Relaxed surfaces of RhSr3 (C2/m)

Miller indices refer to the conventional cell with roughly a = 7.3 Å, b = 12.8 Å, c = 7.2 Å, beta = 109.7°. A slab's termination, or an adsorbate's site, needn't be the most stable one. Unless it was free, the lattice is the bulk crystal's, which may come from another functional.

A (001) slab (4 Rh and 12 Sr atoms), relaxed in r2SCAN+rVV10:
16
Lattice="7.4656 0 0 3.7439 6.4589 0 0 0 25.5333" pbc="T T F"
Sr 1.915 1.135 7.768
Sr 5.651 3.15 7.772
Sr 9.267 5.372 7.768
Rh 4.358 1.066 9.31
Rh 8.102 3.223 9.31
Sr 6.804 1.149 10.956
Sr 3.075 3.141 10.952
Sr 6.95 5.374 10.952
Sr 4.274 1.061 14.582
Sr 8.148 3.294 14.582
Sr 4.42 5.286 14.577
Rh 3.121 3.212 16.223
Rh 6.865 5.369 16.223
Sr 1.956 1.063 17.766
Sr 5.573 3.285 17.761
Sr 9.309 5.3 17.766
